Relaxed structures: Na2LiSb

In Na2LiSb, a fraction x of the Na atoms was replaced by Ag. Every composition used one cell of 8 atoms with 4 of these sites, and the atoms and the lattice relaxed.

Na2LiSb (P63/mmc), relaxed in r2SCAN (our DFT code):
{"group": "P6_3/mmc", "cell": {"a": 4.974, "c": 9.601}, "sites": [["Li", "2b", 0, 0, 0.25], ["Na", "4f", "1/3", "2/3", 0.5865], ["Sb", "2c", "1/3", "2/3", 0.25]]}

Na2LiSb (P63/mmc), relaxed in LDA (VASP):
{"group": "P6_3/mmc", "cell": {"a": 4.871, "c": 9.407}, "sites": [["Li", "2b", 0, 0, 0.25], ["Na", "4f", "1/3", "2/3", 0.5861], ["Sb", "2c", "1/3", "2/3", 0.25]]}

Na2LiSb (P63/mmc), relaxed in r2SCAN+D3(BJ) (VASP):
{"group": "P6_3/mmc", "cell": {"a": 4.926, "c": 9.491}, "sites": [["Li", "2b", 0, 0, 0.25], ["Na", "4f", "1/3", "2/3", 0.5869], ["Sb", "2c", "1/3", "2/3", 0.25]]}

Na2LiSb (P63/mmc), relaxed in mBEEF (VASP):
{"group": "P6_3/mmc", "cell": {"a": 4.925, "c": 9.51}, "sites": [["Li", "2b", 0, 0, 0.25], ["Na", "4f", "1/3", "2/3", 0.5839], ["Sb", "2c", "1/3", "2/3", 0.25]]}

Na2LiSb (P63/mmc), relaxed in B1WC (VASP):
{"group": "P6_3/mmc", "cell": {"a": 4.949, "c": 9.608}, "sites": [["Li", "2b", 0, 0, 0.25], ["Na", "4f", "1/3", "2/3", 0.5861], ["Sb", "2c", "1/3", "2/3", 0.25]]}

Na2LiSb (P63/mmc), relaxed in vdW-DF-cx (SIESTA):
{"group": "P6_3/mmc", "cell": {"a": 5.013, "c": 9.657}, "sites": [["Li", "2b", 0, 0, 0.25], ["Na", "4f", "1/3", "2/3", 0.5858], ["Sb", "2c", "1/3", "2/3", 0.25]]}

Na3AgLi2Sb2 (P3m1), relaxed in PBEsol (our DFT code):
{"group": "P3m1", "cell": {"a": 4.838, "c": 9.196}, "sites": [["Ag", "1b", "1/3", "2/3", 0.5922], ["Li", "1a", 0, 0, 0.2745], ["Li", "1a", 0, 0, 0.6843], ["Na", "1b", "1/3", "2/3", 0.912], ["Na", "1c", "2/3", "1/3", 0.0952], ["Na", "1c", "2/3", "1/3", 0.4264], ["Sb", "1b", "1/3", "2/3", 0.2714], ["Sb", "1c", "2/3", "1/3", 0.7439]]}

Na3AgLi2Sb2 (P3m1), relaxed in r2SCAN+D3(BJ) (VASP):
{"group": "P3m1", "cell": {"a": 4.83, "c": 9.12}, "sites": [["Ag", "1b", "1/3", "2/3", 0.5892], ["Li", "1a", 0, 0, 0.2711], ["Li", "1a", 0, 0, 0.6925], ["Na", "1b", "1/3", "2/3", 0.9115], ["Na", "1c", "2/3", "1/3", 0.0947], ["Na", "1c", "2/3", "1/3", 0.427], ["Sb", "1b", "1/3", "2/3", 0.2669], ["Sb", "1c", "2/3", "1/3", 0.7473]]}

Na3AgLi2Sb2 (P3m1), relaxed in HSE06 (VASP):
{"group": "P3m1", "cell": {"a": 4.88, "c": 9.277}, "sites": [["Ag", "1b", "1/3", "2/3", 0.5891], ["Li", "1a", 0, 0, 0.2707], ["Li", "1a", 0, 0, 0.6981], ["Na", "1b", "1/3", "2/3", 0.9109], ["Na", "1c", "2/3", "1/3", 0.0942], ["Na", "1c", "2/3", "1/3", 0.4249], ["Sb", "1b", "1/3", "2/3", 0.2671], ["Sb", "1c", "2/3", "1/3", 0.745]]}

NaAgLiSb (P63mc), relaxed in PBEsol (our DFT code):
{"group": "P6_3mc", "cell": {"a": 4.756, "c": 8.703}, "sites": [["Ag", "2b", "1/3", "2/3", 0.6033], ["Li", "2a", 0, 0, 0.1961], ["Na", "2b", "1/3", "2/3", 0.9323], ["Sb", "2b", "1/3", "2/3", 0.2683]]}

NaAgLiSb (P63mc), relaxed in LDA (VASP):
{"group": "P6_3mc", "cell": {"a": 4.685, "c": 8.562}, "sites": [["Ag", "2b", "1/3", "2/3", 0.6055], ["Li", "2a", 0, 0, 0.1916], ["Na", "2b", "1/3", "2/3", 0.9336], ["Sb", "2b", "1/3", "2/3", 0.2694]]}

NaAgLiSb (P63mc), relaxed in r2SCAN+D3(BJ) (VASP):
{"group": "P6_3mc", "cell": {"a": 4.753, "c": 8.698}, "sites": [["Ag", "2b", "1/3", "2/3", 0.6007], ["Li", "2a", 0, 0, 0.2013], ["Na", "2b", "1/3", "2/3", 0.931], ["Sb", "2b", "1/3", "2/3", 0.267]]}

NaAgLiSb (P63mc), relaxed in HSE06 (VASP):
{"group": "P6_3mc", "cell": {"a": 4.812, "c": 8.845}, "sites": [["Ag", "2b", "1/3", "2/3", 0.598], ["Li", "2a", 0, 0, 0.21], ["Na", "2b", "1/3", "2/3", 0.9281], ["Sb", "2b", "1/3", "2/3", 0.2639]]}

NaAgLiSb (P63mc), relaxed in vdW-DF-cx (SIESTA):
{"group": "P6_3mc", "cell": {"a": 4.806, "c": 8.825}, "sites": [["Ag", "2b", "1/3", "2/3", 0.6036], ["Li", "2a", 0, 0, 0.1941], ["Na", "2b", "1/3", "2/3", 0.9329], ["Sb", "2b", "1/3", "2/3", 0.2695]]}

NaAg3Li2Sb2 (P3m1), relaxed in PBEsol (our DFT code):
{"group": "P3m1", "cell": {"a": 4.691, "c": 8.513}, "sites": [["Ag", "1b", "1/3", "2/3", 0.5968], ["Ag", "1c", "2/3", "1/3", 0.1081], ["Ag", "1c", "2/3", "1/3", 0.4341], ["Li", "1a", 0, 0, 0.2473], ["Li", "1a", 0, 0, 0.6542], ["Na", "1b", "1/3", "2/3", 0.9287], ["Sb", "1b", "1/3", "2/3", 0.2712], ["Sb", "1c", "2/3", "1/3", 0.7596]]}

NaAg3Li2Sb2 (P3m1), relaxed in r2SCAN+D3(BJ) (VASP):
{"group": "P3m1", "cell": {"a": 4.701, "c": 8.534}, "sites": [["Ag", "1b", "1/3", "2/3", 0.5905], ["Ag", "1c", "2/3", "1/3", 0.1042], ["Ag", "1c", "2/3", "1/3", 0.4322], ["Li", "1a", 0, 0, 0.2518], ["Li", "1a", 0, 0, 0.6741], ["Na", "1b", "1/3", "2/3", 0.9237], ["Sb", "1b", "1/3", "2/3", 0.2646], ["Sb", "1c", "2/3", "1/3", 0.759]]}

NaAg3Li2Sb2 (P3m1), relaxed in HSE06 (VASP):
{"group": "P3m1", "cell": {"a": 4.756, "c": 8.661}, "sites": [["Ag", "1b", "1/3", "2/3", 0.5895], ["Ag", "1c", "2/3", "1/3", 0.103], ["Ag", "1c", "2/3", "1/3", 0.4297], ["Li", "1a", 0, 0, 0.2558], ["Li", "1a", 0, 0, 0.6807], ["Na", "1b", "1/3", "2/3", 0.9224], ["Sb", "1b", "1/3", "2/3", 0.2641], ["Sb", "1c", "2/3", "1/3", 0.7548]]}

Ag2LiSb (P63/mmc), unstable to distortion according to a learned potential, relaxed in PBEsol (our DFT code):
{"group": "P6_3/mmc", "cell": {"a": 4.671, "c": 8.244}, "sites": [["Ag", "4f", "1/3", "2/3", 0.5838], ["Li", "2b", 0, 0, 0.25], ["Sb", "2c", "1/3", "2/3", 0.25]]}

Ag2LiSb (P63/mmc), unstable to distortion according to a learned potential, relaxed in r2SCAN+D3(BJ) (VASP):
{"group": "P6_3/mmc", "cell": {"a": 4.679, "c": 8.315}, "sites": [["Ag", "4f", "1/3", "2/3", 0.5835], ["Li", "2b", 0, 0, 0.25], ["Sb", "2c", "1/3", "2/3", 0.25]]}

Ag2LiSb (P63/mmc), unstable to distortion according to a learned potential, relaxed in mBEEF (VASP):
{"group": "P6_3/mmc", "cell": {"a": 4.698, "c": 8.289}, "sites": [["Ag", "4f", "1/3", "2/3", 0.5843], ["Li", "2b", 0, 0, 0.25], ["Sb", "2c", "1/3", "2/3", 0.25]]}

Ag2LiSb (P63/mmc), unstable to distortion according to a learned potential, relaxed in HSE06 (VASP):
{"group": "P6_3/mmc", "cell": {"a": 4.731, "c": 8.417}, "sites": [["Ag", "4f", "1/3", "2/3", 0.5838], ["Li", "2b", 0, 0, 0.25], ["Sb", "2c", "1/3", "2/3", 0.25]]}

Ag2LiSb (P63/mmc), unstable to distortion according to a learned potential, relaxed in vdW-DF-cx (SIESTA):
{"group": "P6_3/mmc", "cell": {"a": 4.703, "c": 8.39}, "sites": [["Ag", "4f", "1/3", "2/3", 0.5838], ["Li", "2b", 0, 0, 0.25], ["Sb", "2c", "1/3", "2/3", 0.25]]}
